Relaxed point defects in AlSc2Cu3O6 (P63/mcm)

Each is one defect in a periodic cell, named by the atoms that it adds and removes. Nearby atoms may have rearranged, and its site needn't be the most stable one. Unless it was free, the lattice is the bulk crystal's, which may come from another functional.

Sc in place of one O atom (Al8Cu24O47Sc17, charge +2, atomic moments summing to 0.6 μB), loosely relaxed in r2SCAN:
96
Lattice="10.7296 0 0 5.3648 9.2921 0 0 0 11.3132" pbc="T T T"
Sc 2.622 1.586 -0.001
Al 10.642 9.29 0.048
Sc 5.305 3.115 0.081
Sc 10.669 6.172 0.12
O 9.81 1.419 0.959
O 7.206 3.216 0.973
O 12.513 3.238 0.97
O 9.613 4.579 0.972
O 4.256 4.688 0.975
O 7.155 6.051 0.972
O 12.589 6.07 0.968
O 15.173 7.871 0.96
O 12.305 9.289 0.993
O 4.41 1.363 1.19
O 9.764 7.95 1.194
Cu 6.636 9.291 2.253
Cu 7.039 -0.001 2.817
Cu 9.878 1.418 2.795
Cu 5.05 2.281 2.817
Cu 12.534 3.191 2.802
Cu 7.257 3.256 2.806
Cu 9.691 4.622 2.806
Cu 4.323 4.659 2.807
Cu 12.604 6.031 2.805
Cu 7.189 6.111 2.803
Cu 10.389 6.993 2.814
Cu 15.239 7.883 2.796
Sc 9.108 9.29 2.974
O 2.06 0 4.304
O 4.521 1.364 4.507
O 9.88 7.94 4.506
O 9.931 1.397 4.635
O 1.872 3.207 4.639
O 7.262 3.23 4.64
O 9.689 4.596 4.644
O 4.333 4.676 4.642
O 7.241 6.086 4.64
O 12.645 6.06 4.642
O 4.563 7.895 4.635
O 12.372 9.288 4.648
Sc 8.035 1.56 5.642
Sc 5.378 3.115 5.593
Sc 10.743 3.092 5.649
Al 2.696 4.641 5.649
Sc 5.379 6.201 5.638
Sc 10.743 6.173 5.557
Sc 2.688 1.546 5.655
Al 8.061 4.649 5.651
Sc 8.057 7.744 5.661
Sc 13.398 7.725 5.653
Al 10.755 9.291 5.677
Al 15.992 9.29 5.688
O 3.743 0.004 6.645
O 9.038 0 6.639
O 0.844 1.353 6.591
O 6.158 1.44 6.631
O 3.532 3.209 6.622
O 8.879 3.209 6.635
O 6.405 4.645 6.622
O 11.768 4.653 6.621
O 3.526 6.075 6.635
O 8.904 6.081 6.62
O 11.516 7.845 6.63
O 6.211 7.936 6.591
Cu 3.671 0 8.514
Cu 8.994 0.001 8.455
Cu 0.864 1.345 8.466
Cu 6.069 1.456 8.495
Cu 3.526 3.174 8.469
Cu 8.849 3.2 8.455
Cu 6.337 4.609 8.463
Cu 11.7 4.688 8.463
Cu 8.897 6.121 8.471
Cu 14.228 6.078 8.456
Cu 11.429 7.827 8.497
Cu 6.234 7.942 8.467
O 0.795 1.362 10.341
O 3.461 3.199 10.321
O 8.8 3.212 10.275
O 6.329 4.624 10.306
O 11.693 4.672 10.307
O 8.834 6.086 10.325
O 14.18 6.069 10.276
O 6.16 7.925 10.343
O 14.342 9.29 10.271
O 3.63 0.002 10.384
O 6.041 1.432 10.358
O 11.401 7.85 10.362
Sc 13.314 7.732 11.249
Al 15.929 9.291 11.248
Sc 7.953 1.55 11.258
Sc 10.66 3.093 11.254
Al 7.987 4.635 11.275
Al 13.353 4.652 11.274
Sc 5.298 6.196 11.271
Sc 7.992 7.704 11.305

Sc in place of one O atom (Al8Cu24O47Sc17, charge +4, atomic moments summing to 0.6 μB), loosely relaxed in r2SCAN:
96
Lattice="10.7296 0 0 5.3648 9.2921 0 0 0 11.3132" pbc="T T T"
Al 10.649 9.29 0.056
O 9.835 1.391 0.96
O 7.174 3.228 0.991
O 12.534 3.211 0.965
O 9.639 4.617 0.98
O 4.275 4.67 0.981
O 7.169 6.076 0.966
O 12.54 6.058 0.992
O 15.202 7.896 0.96
O 12.296 9.291 1.015
O 4.401 1.377 1.175
O 9.766 7.912 1.177
Cu 1.191 0.012 2.535
Cu 7.04 0.005 2.832
Cu 9.855 1.396 2.796
Cu 5.024 2.276 2.798
Cu 12.538 3.166 2.795
Cu 7.238 3.261 2.814
Cu 9.708 4.62 2.806
Cu 4.346 4.67 2.806
Cu 12.6 6.015 2.815
Cu 7.169 6.114 2.795
Cu 10.396 7.013 2.797
Cu 15.229 7.893 2.795
Sc 9.206 9.289 3.007
O 2.143 0 4.237
O 4.552 1.383 4.503
O 9.918 7.906 4.502
O 9.918 1.388 4.633
O 1.866 3.197 4.626
O 7.227 3.233 4.634
O 4.34 4.65 4.631
O 9.705 4.641 4.63
O 7.23 6.09 4.627
O 12.591 6.054 4.635
O 15.286 7.903 4.632
O 12.372 9.291 4.654
Sc 8.025 1.569 5.645
Sc 10.734 3.087 5.628
Al 2.689 4.633 5.629
Al 8.053 4.655 5.629
Sc 5.368 6.204 5.629
Sc 13.391 7.72 5.642
Sc 2.692 1.558 5.658
Sc 5.381 3.124 5.686
Sc 10.746 6.163 5.689
Sc 8.057 7.731 5.655
Al 10.772 9.291 5.689
Al 15.946 9.291 5.735
O 0.844 1.349 6.58
O 3.514 3.206 6.618
O 8.876 3.225 6.623
O 11.772 4.623 6.628
O 6.406 4.666 6.626
O 3.511 6.065 6.623
O 8.878 6.084 6.617
O 6.212 7.943 6.58
O 11.529 7.853 6.65
O 9.109 9.29 6.619
O 14.367 9.29 6.647
O 6.163 1.436 6.651
Cu 0.878 1.337 8.461
Cu 6.095 1.44 8.508
Cu 3.507 3.196 8.456
Cu 8.838 3.211 8.458
Cu 6.362 4.647 8.461
Cu 11.728 4.642 8.462
Cu 8.869 6.099 8.455
Cu 14.203 6.079 8.458
Cu 11.465 7.85 8.508
Cu 6.249 7.955 8.461
Cu 9.045 9.289 8.494
Cu 14.289 9.289 8.455
O 0.798 1.342 10.349
O 3.467 3.226 10.299
O 8.804 3.21 10.297
O 11.709 4.637 10.301
O 6.345 4.652 10.3
O 8.833 6.063 10.299
O 14.169 6.081 10.297
O 14.285 9.289 10.266
O 6.053 1.427 10.364
O 6.166 7.948 10.351
O 11.42 7.861 10.364
O 9.008 9.29 10.375
Sc 2.659 1.623 11.227
Sc 8.025 7.665 11.227
Al 15.864 9.29 11.169
Sc 7.945 1.556 11.285
Sc 5.326 3.138 11.297
Sc 10.665 3.08 11.277
Al 7.992 4.633 11.294
Al 13.358 4.656 11.294
Sc 10.691 6.15 11.297
Sc 5.3 6.207 11.277
Sc 13.309 7.731 11.289

Sc in place of one O atom (Al8Cu24O47Sc17, charge -2, atomic moments summing to 0.7 μB), loosely relaxed in r2SCAN:
96
Lattice="10.7296 0 0 5.3648 9.2921 0 0 0 11.3132" pbc="T T T"
Sc 2.77 1.529 0.081
Sc 5.437 3.049 0.08
Sc 13.427 7.666 0.083
Sc 10.813 3.041 0.253
Sc 8.146 7.643 0.28
O 9.831 1.217 0.945
O 2.021 3.246 0.931
O 7.176 5.913 0.937
O 10.134 7.779 0.938
O 4.671 1.382 0.982
O 7.349 3.124 0.961
O 4.404 4.649 0.96
O 9.713 4.727 1.013
O 12.608 5.992 0.953
O 4.58 7.735 0.953
O 12.454 9.288 0.964
Cu 7.37 9.244 2.449
Cu 7.047 0.039 2.797
Cu 4.147 1.305 2.801
Cu 1.742 2.542 2.774
Cu 7.446 3.097 2.8
Cu 10.217 3.491 2.809
Cu 4.344 4.707 2.792
Cu 9.304 5.571 2.815
Cu 12.585 5.996 2.788
Cu 7.241 6.824 2.769
Cu 4.683 7.504 2.794
Cu 9.415 7.985 2.781
Sc 10.41 0.889 2.857
O 7.032 0.045 4.629
O 7.29 3.153 4.633
O 4.332 4.663 4.624
O 9.658 4.744 4.607
O 7.107 5.99 4.629
O 12.543 6.005 4.618
O 4.583 7.802 4.624
O 1.521 0.09 4.663
O 4.503 1.372 4.654
O 1.959 3.164 4.687
O 10.029 7.844 4.658
O 9.828 1.296 4.758
Sc 8.029 7.746 5.297
Sc 10.752 3.081 5.433
Sc 5.357 3.058 5.481
Sc 13.404 7.701 5.469
Al 2.683 4.605 5.632
Al 8.031 4.645 5.621
Al 10.72 9.266 5.646
Sc 2.656 1.511 5.742
Sc 10.7 6.199 5.748
Sc 8.052 1.533 5.803
Sc 5.388 6.167 5.755
Al 5.379 9.259 5.778
O 6.144 1.417 6.626
O 3.578 3.218 6.643
O 8.929 3.249 6.622
O 6.396 4.542 6.62
O 11.754 4.591 6.617
O 8.797 6.107 6.603
O 14.188 6.058 6.61
O 11.63 7.876 6.625
O 9.065 9.212 6.649
O 11.504 1.447 6.737
O 6.233 7.847 6.677
O 14.426 9.16 6.651
Cu 6.424 4.491 8.442
Cu 8.79 6.147 8.447
Cu 14.187 6.078 8.441
Cu 11.696 7.855 8.443
Cu 6.141 1.431 8.45
Cu 3.627 3.156 8.468
Cu 9.024 3.249 8.463
Cu 11.745 4.52 8.451
Cu 6.393 7.88 8.523
Cu 14.393 9.09 8.454
Cu 9.004 9.175 8.511
Cu 0.869 1.439 8.583
O 6.208 1.377 10.273
O 3.626 3.161 10.299
O 9.015 3.192 10.311
O 6.472 4.508 10.261
O 11.805 4.534 10.284
O 3.526 6.026 10.27
O 8.87 6.058 10.29
O 11.659 7.847 10.259
O 14.465 9.151 10.259
O 0.885 1.338 10.45
O 6.336 7.888 10.395
O 9.074 9.214 10.376
Sc 8.091 1.501 11.141
Sc 10.773 6.138 11.149
Sc 5.453 6.123 11.166
Al 5.32 9.196 11.223
Al 2.749 4.598 11.252
Al 8.106 4.591 11.282
Al 10.785 9.236 11.284

Sc in place of one O atom (Al8Cu24O47Sc17, charge -4, atomic moments summing to 0.7 μB), loosely relaxed in r2SCAN:
96
Lattice="10.7296 0 0 5.3648 9.2921 0 0 0 11.3132" pbc="T T T"
Sc 13.446 7.665 0.038
Al 5.407 9.193 0.009
Sc 5.43 3.024 0.053
Sc 2.776 1.485 0.219
Sc 10.834 3.027 0.287
Sc 8.159 7.653 0.288
O 2.024 3.273 0.943
O 7.183 5.897 0.914
O 12.632 6.003 0.946
O 10.164 7.786 0.921
O 9.815 1.231 0.975
O 4.754 1.397 0.997
O 7.356 3.121 0.961
O 4.418 4.632 0.959
O 9.729 4.704 0.981
O 4.55 7.692 0.959
O 12.483 9.264 0.959
Cu 7.259 9.241 2.299
Cu 7.117 0.02 2.797
Cu 3.848 1.216 2.803
Cu 1.668 2.487 2.769
Cu 7.47 3.115 2.802
Cu 4.352 4.734 2.792
Cu 9.326 5.645 2.779
Cu 12.598 6.024 2.783
Cu 7.212 6.783 2.758
Cu 4.66 7.484 2.807
Cu 9.307 8.015 2.761
Sc 10.365 0.872 2.889
Cu 10.197 3.522 2.875
O 7.061 0.047 4.635
O 4.619 1.424 4.613
O 7.288 3.164 4.641
O 4.326 4.667 4.627
O 9.658 4.701 4.629
O 7.081 5.981 4.641
O 12.553 6.035 4.619
O 4.544 7.795 4.644
O 1.432 0.01 4.663
O 1.91 3.253 4.687
O 10.047 7.877 4.655
O 9.821 1.312 4.806
Sc 8.031 7.747 5.26
Sc 2.666 1.501 5.438
Sc 5.345 3.072 5.526
Sc 10.757 3.081 5.507
Sc 13.396 7.712 5.502
Al 5.357 0 5.635
Al 8.029 4.647 5.621
Al 2.676 4.618 5.651
Sc 5.38 6.175 5.744
Sc 10.691 6.21 5.682
Sc 8.047 1.545 5.8
Al 5.376 9.267 5.825
O 6.154 1.417 6.638
O 3.547 3.193 6.619
O 6.401 4.558 6.633
O 11.745 4.638 6.636
O 8.8 6.12 6.586
O 14.185 6.054 6.621
O 11.61 7.885 6.623
O 9.041 9.268 6.584
O 11.553 1.449 6.724
O 8.908 3.253 6.653
O 6.212 7.83 6.695
O 14.425 9.171 6.688
Cu 6.436 4.505 8.447
Cu 14.202 6.045 8.444
Cu 8.808 6.153 8.435
Cu 11.679 7.853 8.434
Cu 6.161 1.408 8.454
Cu 3.587 3.1 8.455
Cu 9.023 3.226 8.485
Cu 11.745 4.538 8.462
Cu 6.386 7.858 8.533
Cu 14.446 9.116 8.492
Cu 9 9.244 8.467
Cu 0.918 1.441 8.585
O 11.67 7.843 10.242
O 6.247 1.361 10.265
O 3.622 3.14 10.294
O 9.023 3.176 10.321
O 6.489 4.498 10.256
O 11.816 4.541 10.287
O 3.543 6 10.262
O 8.889 6.051 10.275
O 14.528 9.155 10.292
O 6.339 7.862 10.392
O 9.095 9.237 10.354
O 0.909 1.347 10.46
Sc 8.118 1.488 11.165
Al 2.76 4.581 11.244
Sc 5.464 6.12 11.187
Sc 10.782 6.139 11.171
Al 8.12 4.582 11.276
Al 10.798 9.245 11.287

Sc in place of one Cu atom (Al8Cu23O48Sc17, charge +2), loosely relaxed in r2SCAN:
96
Lattice="10.7296 0 0 5.3648 9.2921 0 0 0 11.3132" pbc="T T T"
Sc 5.377 3.086 0.03
Sc 10.743 3.102 0.013
Al 2.702 4.645 0.003
Sc 13.42 7.728 0.007
Al 10.742 9.28 0.002
Sc 8.067 7.732 0.097
O 7.033 0 0.999
O 4.54 1.409 0.996
O 1.888 3.188 1.014
O 7.247 3.202 1
O 9.708 4.648 0.992
O 4.347 4.655 0.997
O 7.216 6.047 1.004
O 12.597 6.057 0.997
O 9.947 7.848 1.005
O 4.57 7.852 1.007
O 1.637 0.043 1.129
O 9.992 1.395 1.135
Cu 7.032 0.016 2.826
Sc 0.812 0.722 2.831
Cu 4.57 1.447 2.828
Cu 9.058 1.552 2.827
Cu 7.208 3.199 2.827
Cu 1.951 3.27 2.827
Cu 4.39 4.679 2.827
Cu 9.712 4.681 2.826
Cu 7.185 6.002 2.828
Cu 12.58 6.097 2.827
Cu 4.483 7.753 2.826
Cu 10.012 7.787 2.829
O 1.639 0.043 4.53
O 9.998 1.396 4.517
O 1.89 3.186 4.64
O 4.573 7.853 4.644
O 4.541 1.408 4.659
O 7.248 3.203 4.654
O 9.708 4.647 4.659
O 4.348 4.655 4.658
O 7.218 6.048 4.652
O 12.599 6.057 4.656
O 9.947 7.847 4.654
O 12.398 9.29 4.654
Sc 5.377 3.085 5.625
Sc 10.746 3.106 5.641
Sc 8.067 7.729 5.563
Sc 13.425 7.728 5.646
Sc 2.717 1.541 5.742
Sc 8.05 1.535 5.696
Al 2.705 4.644 5.651
Al 8.065 4.641 5.657
Sc 5.389 6.181 5.72
Sc 10.74 6.185 5.702
Al 5.382 9.269 5.681
Al 10.744 9.28 5.653
O 9.118 0.001 6.633
O 0.815 1.413 6.631
O 6.203 1.418 6.645
O 3.525 3.22 6.649
O 8.901 3.204 6.64
O 6.423 4.615 6.649
O 11.791 4.614 6.644
O 8.861 6.087 6.641
O 6.242 7.886 6.633
O 11.582 7.869 6.649
O 9.085 9.253 6.641
O 3.513 6.069 6.652
Cu 9.101 0.013 8.483
Cu 6.216 1.436 8.483
Cu 11.54 1.424 8.483
Cu 3.531 3.218 8.485
Cu 8.908 3.183 8.482
Cu 6.413 4.604 8.483
Cu 11.781 4.601 8.484
Cu 8.849 6.127 8.485
Cu 14.235 6.078 8.484
Cu 6.288 7.889 8.486
Cu 11.591 7.862 8.482
Cu 9.054 9.225 8.485
O 9.116 0 10.332
O 6.2 1.419 10.321
O 11.544 1.414 10.335
O 3.523 3.22 10.321
O 8.899 3.207 10.325
O 6.421 4.615 10.316
O 11.786 4.614 10.324
O 3.512 6.07 10.315
O 8.858 6.09 10.328
O 6.241 7.887 10.34
O 11.579 7.872 10.315
O 9.083 9.253 10.329
Sc 2.714 1.539 11.228
Sc 5.388 6.179 11.246
Sc 8.05 1.537 11.268
Al 8.062 4.641 11.31
Sc 10.739 6.19 11.264
Al 5.381 9.273 11.289

Sc in place of one Cu atom (Al8Cu23O48Sc17, charge +1, atomic moments summing to 0.8 μB), loosely relaxed in r2SCAN:
96
Lattice="10.7296 0 0 5.3648 9.2921 0 0 0 11.3132" pbc="T T T"
Sc 8.065 1.535 0.037
Al 2.701 4.643 0.003
Sc 8.061 7.736 0.066
O 4.558 1.417 0.994
O 1.885 3.22 0.996
O 7.228 3.223 0.995
O 4.352 4.641 0.993
O 9.708 4.635 0.994
O 7.228 6.053 1.003
O 12.606 6.071 0.992
O 4.546 7.846 0.987
O 9.933 7.856 1.003
O 12.387 9.261 0.994
O 1.643 0.015 1.091
O 10.025 1.405 1.127
Sc 0.808 0.695 2.828
Cu 4.554 1.455 2.828
Cu 9.015 1.51 2.826
Cu 7.21 3.198 2.826
Cu 1.974 3.26 2.827
Cu 4.374 4.664 2.827
Cu 9.702 4.661 2.827
Cu 7.203 6.001 2.827
Cu 12.616 6.102 2.828
Cu 10 7.811 2.828
Cu 15.152 7.788 2.828
Cu 12.402 9.29 2.828
O 10.028 1.406 4.524
O 1.644 0.014 4.563
O 4.559 1.418 4.663
O 1.887 3.221 4.659
O 7.226 3.226 4.658
O 4.352 4.64 4.662
O 9.708 4.635 4.661
O 7.228 6.056 4.652
O 12.606 6.071 4.664
O 4.545 7.846 4.669
O 9.933 7.856 4.653
O 12.387 9.258 4.661
Sc 8.066 1.536 5.608
Sc 8.061 7.737 5.59
Sc 2.708 1.542 5.684
Sc 5.381 3.087 5.677
Sc 10.754 3.099 5.662
Al 2.702 4.643 5.652
Al 8.064 4.64 5.662
Sc 5.382 6.182 5.679
Sc 10.741 6.189 5.674
Sc 13.428 7.729 5.688
Al 5.386 9.275 5.685
Al 10.746 9.281 5.659
O 9.114 0.027 6.631
O 0.834 1.414 6.64
O 6.23 1.411 6.641
O 8.891 3.192 6.635
O 11.783 4.634 6.65
O 8.869 6.078 6.642
O 6.225 7.875 6.638
O 9.089 9.273 6.641
O 3.516 3.21 6.652
O 6.425 4.634 6.656
O 3.519 6.051 6.658
O 11.561 7.861 6.658
Cu 9.093 0.061 8.481
Cu 0.838 1.429 8.483
Cu 6.262 1.432 8.482
Cu 3.522 3.199 8.484
Cu 8.895 3.154 8.482
Cu 6.416 4.625 8.484
Cu 11.765 4.634 8.484
Cu 3.516 6.057 8.485
Cu 8.87 6.113 8.483
Cu 11.564 7.846 8.485
Cu 6.267 7.869 8.483
Cu 9.058 9.251 8.484
O 9.113 0.025 10.332
O 0.835 1.414 10.327
O 6.228 1.412 10.324
O 3.516 3.212 10.316
O 8.891 3.194 10.33
O 6.425 4.632 10.313
O 11.783 4.635 10.318
O 3.518 6.053 10.313
O 8.869 6.079 10.324
O 6.225 7.875 10.329
O 11.562 7.862 10.313
O 9.089 9.272 10.328
Sc 2.71 1.542 11.283
Sc 5.38 3.085 11.294
Sc 10.753 3.099 11.306
Al 8.064 4.641 11.305
Sc 5.383 6.183 11.288
Sc 10.74 6.189 11.294
Sc 13.428 7.73 11.285
Al 5.385 9.274 11.281
Al 10.745 9.282 11.31

Al in place of one O atom (Al9Cu24O47Sc16, charge +1), loosely relaxed in r2SCAN:
96
Lattice="10.7296 0 0 5.3648 9.2921 0 0 0 11.3132" pbc="T T T"
Al 13.382 4.648 0.021
Al 8.05 4.687 0.005
Sc 8.002 1.606 0.14
Sc 5.346 6.229 0.118
Sc 10.669 6.212 0.084
Sc 2.684 1.469 0.274
O 9.932 1.402 0.964
O 4.625 1.474 1.008
O 7.172 3.316 1.013
O 12.533 3.253 1.015
O 9.676 4.628 1.001
O 4.312 4.658 1.015
O 12.56 6.101 1.005
O 9.802 7.912 1.038
O 15.234 7.942 0.967
O 12.348 9.272 1.002
O 7.308 6.237 1.065
Al 7.971 7.969 1.325
Cu 1.941 0.365 2.827
Cu 10.05 1.423 2.801
Cu 7.171 3.279 2.845
Cu 4.349 4.633 2.849
Cu 9.708 4.606 2.842
Cu 12.548 6.113 2.841
Cu 15.226 7.919 2.803
Cu 12.37 9.238 2.831
Cu 4.417 1.444 2.852
Cu 1.847 3.081 2.852
Cu 7.21 5.988 2.888
Cu 10.037 7.878 2.881
O 9.954 1.437 4.64
O 15.25 7.868 4.63
O 4.568 1.447 4.687
O 7.205 3.235 4.673
O 12.575 3.218 4.689
O 4.322 4.608 4.678
O 9.703 4.606 4.672
O 7.245 6.058 4.697
O 12.605 6.063 4.67
O 9.916 7.867 4.694
O 7.024 9.287 4.718
O 12.376 9.27 4.656
Al 0.011 0.001 5.636
Sc 2.683 1.546 5.644
Sc 8.061 1.547 5.572
Sc 5.356 6.18 5.594
Sc 10.738 6.183 5.628
Al 5.383 0.001 5.664
Sc 5.366 3.092 5.737
Sc 10.737 3.087 5.729
Al 2.684 4.636 5.679
Al 8.051 4.63 5.679
Sc 13.416 7.735 5.685
Sc 8.045 7.752 5.705
O 3.748 0.022 6.637
O 9.083 0.018 6.621
O 8.9 6.039 6.641
O 6.14 7.839 6.605
O 0.826 1.418 6.703
O 6.238 1.412 6.662
O 3.496 3.215 6.696
O 8.852 3.19 6.672
O 6.398 4.663 6.684
O 11.77 4.657 6.677
O 3.52 6.065 6.668
O 11.559 7.855 6.671
Cu 8.951 0.071 8.441
Cu 3.913 0.393 8.411
Cu 9.037 5.853 8.446
Cu 5.737 7.754 8.372
Cu 0.912 1.373 8.537
Cu 6.318 1.451 8.492
Cu 3.449 3.162 8.53
Cu 8.829 3.165 8.508
Cu 6.378 4.747 8.517
Cu 11.716 4.698 8.507
Cu 3.545 6.074 8.507
Cu 11.513 7.845 8.504
Sc 7.95 7.908 9.953
O 3.807 0.2 10.236
O 5.923 7.867 10.198
O 8.932 0.073 10.274
O 6.243 1.471 10.324
O 8.841 3.221 10.342
O 11.725 4.692 10.337
O 3.506 6.065 10.346
O 8.871 6.066 10.276
O 11.463 7.874 10.344
O 0.9 1.287 10.405
O 3.433 3.193 10.37
O 6.403 4.765 10.364
Sc 5.323 3.133 11.223
Sc 13.347 7.74 11.248
Al 15.895 9.286 11.158
Al 5.366 0.058 11.305
Sc 10.742 3.091 11.252

Al in place of one O atom (Al9Cu24O47Sc16, charge +3), loosely relaxed in r2SCAN:
96
Lattice="10.7296 0 0 5.3648 9.2921 0 0 0 11.3132" pbc="T T T"
Al 5.354 0.024 0.018
Sc 8.004 1.559 0.001
Al 13.405 4.678 0.02
Sc 5.377 3.125 0.095
Sc 10.74 3.102 0.057
Sc 10.738 6.184 0.08
O 9.829 7.879 0.945
O 6.994 -0.001 1.019
O 4.532 1.446 1.018
O 9.896 1.371 0.965
O 1.889 3.236 1.023
O 7.253 3.267 1.012
O 9.649 4.646 1.019
O 4.365 4.759 0.952
O 12.596 6.091 1.028
O 7.064 6.35 1.033
O 4.682 7.859 1.021
Al 6.316 7.804 1.9
Cu 1.947 0.357 2.754
Cu 4.404 1.401 2.844
Cu 9.948 1.41 2.807
Cu 1.906 3.091 2.848
Cu 7.262 3.213 2.843
Cu 4.367 4.721 2.799
Cu 9.812 7.887 2.794
Cu 12.42 9.209 2.848
Cu 9.673 4.606 2.851
Cu 7.284 5.837 2.859
Cu 12.656 6.159 2.857
Cu 14.826 7.838 2.879
O 1.666 0.032 4.647
O 9.923 1.422 4.635
O 4.331 4.638 4.63
O 9.905 7.855 4.627
O 4.527 1.411 4.66
O 1.862 3.197 4.667
O 7.225 3.207 4.658
O 9.693 4.624 4.667
O 7.226 6.032 4.664
O 12.593 6.067 4.671
O 15.244 7.853 4.662
O 12.377 9.267 4.666
Al 0.01 0.006 5.629
Sc 8.049 1.536 5.647
Sc 8.045 7.747 5.616
Sc 2.678 1.537 5.714
Sc 5.358 3.083 5.653
Sc 10.732 3.087 5.683
Al 2.684 4.631 5.65
Al 8.05 4.625 5.678
Sc 5.359 6.177 5.667
Sc 10.724 6.185 5.653
Sc 13.399 7.732 5.724
Al 10.726 9.277 5.652
O 9.092 0.004 6.635
O 3.511 6.048 6.643
O 8.864 6.067 6.64
O 6.185 7.866 6.622
O 9.087 9.263 6.641
O 6.187 1.413 6.656
O 11.542 1.419 6.687
O 3.514 3.226 6.666
O 8.866 3.203 6.658
O 6.398 4.627 6.654
O 11.768 4.641 6.668
O 11.529 7.853 6.668
Cu 8.999 0.002 8.447
Cu 6.211 7.953 8.448
Cu 3.713 0.047 8.456
Cu 0.875 1.424 8.518
Cu 6.194 1.449 8.497
Cu 3.522 3.225 8.497
Cu 8.899 3.159 8.48
Cu 6.425 4.603 8.475
Cu 11.742 4.645 8.511
Cu 8.897 6.031 8.459
Cu 14.173 6.085 8.455
Cu 11.546 7.847 8.501
O 3.723 0.087 10.293
O 6.167 1.458 10.348
O 8.914 3.168 10.319
O 3.539 3.27 10.342
O 6.469 4.631 10.32
O 8.883 5.994 10.307
O 14.152 6.11 10.285
O 11.522 7.865 10.346
O 6.189 7.985 10.313
O 14.357 9.27 10.288
O 0.87 1.395 10.389
O 11.753 4.641 10.363
Sc 5.321 6.155 10.982
Sc 8.161 7.727 10.981
Al 10.58 0.068 11.131
Sc 2.739 1.65 11.271
Al 8.101 4.567 11.25
Sc 13.334 7.75 11.31

Al in place of one O atom (Al9Cu24O47Sc16, charge -1), loosely relaxed in r2SCAN:
96
Lattice="10.7296 0 0 5.3648 9.2921 0 0 0 11.3132" pbc="T T T"
Sc 5.385 6.136 0.045
Sc 8.035 1.514 0.092
Sc 10.711 6.17 0.09
Sc 2.656 1.518 0.415
O 7.251 5.988 0.851
O 9.86 7.845 0.913
O 4.667 1.423 1.008
O 9.92 1.399 0.966
O 7.181 3.193 0.96
O 12.487 3.355 0.998
O 4.326 4.601 0.974
O 9.678 4.571 0.959
O 12.615 6.101 0.961
O 15.219 7.835 0.958
O 12.374 9.208 0.967
Al 7.032 8.703 2.112
Cu 10.237 1.411 2.806
Cu 7.141 3.199 2.791
Cu 4.329 4.605 2.807
Cu 9.723 4.57 2.791
Cu 12.637 6.082 2.794
Cu 7.308 6.443 2.763
Cu 4.638 7.812 2.792
Cu 9.326 7.993 2.765
Cu 12.352 9.27 2.796
Cu 4.593 1.436 2.865
Cu 12.443 3.454 2.855
Cu 2.183 1.21 3.24
O 7.016 0.013 4.625
O 7.223 3.19 4.622
O 4.32 4.647 4.643
O 9.697 4.637 4.62
O 7.164 5.968 4.633
O 12.595 6.065 4.623
O 4.588 7.877 4.625
O 9.97 7.878 4.607
O 4.483 1.415 4.722
O 9.943 1.431 4.658
O 1.898 3.202 4.714
O 1.657 0.183 4.861
Sc 8.023 7.755 5.348
Sc 8.061 1.548 5.617
Sc 5.358 3.086 5.594
Sc 10.744 3.111 5.629
Al 8.036 4.637 5.617
Sc 10.711 6.22 5.624
Sc 13.431 7.739 5.572
Al 10.733 9.276 5.646
Al 0.017 0.026 5.698
Al 2.69 4.655 5.656
Sc 5.39 6.187 5.673
Sc 2.692 1.53 6.011
O 6.203 1.42 6.622
O 8.865 3.227 6.616
O 6.396 4.599 6.628
O 11.765 4.678 6.63
O 8.847 6.095 6.557
O 14.227 6.094 6.623
O 6.207 7.855 6.615
O 11.597 7.862 6.615
O 14.447 9.278 6.618
O 3.55 3.291 6.72
O 9.12 9.202 6.687
O 11.47 1.501 6.788
Cu 9.036 0.001 8.447
Cu 8.839 3.162 8.449
Cu 6.363 4.582 8.443
Cu 8.915 6.038 8.385
Cu 6.189 7.807 8.435
Cu 11.572 7.818 8.446
Cu 3.693 0.01 8.518
Cu 6.243 1.408 8.453
Cu 3.471 3.184 8.55
Cu 11.727 4.707 8.456
Cu 3.511 6.082 8.453
Cu 0.895 1.449 8.6
O 8.939 5.954 10.217
O 9.072 0.009 10.277
O 6.221 1.364 10.283
O 8.837 3.145 10.285
O 6.378 4.593 10.257
O 11.747 4.683 10.281
O 3.525 6.021 10.283
O 6.124 7.825 10.262
O 11.506 7.827 10.276
O 3.671 0.082 10.354
O 0.927 1.349 10.429
O 3.422 3.144 10.382
Sc 8.066 7.666 10.986
Sc 5.333 3.041 11.187
Sc 10.735 3.071 11.195
Sc 13.389 7.713 11.172
Al 16.055 9.253 11.238
Al 8.036 4.579 11.259
Al 13.394 4.635 11.286
Al 10.713 9.263 11.295
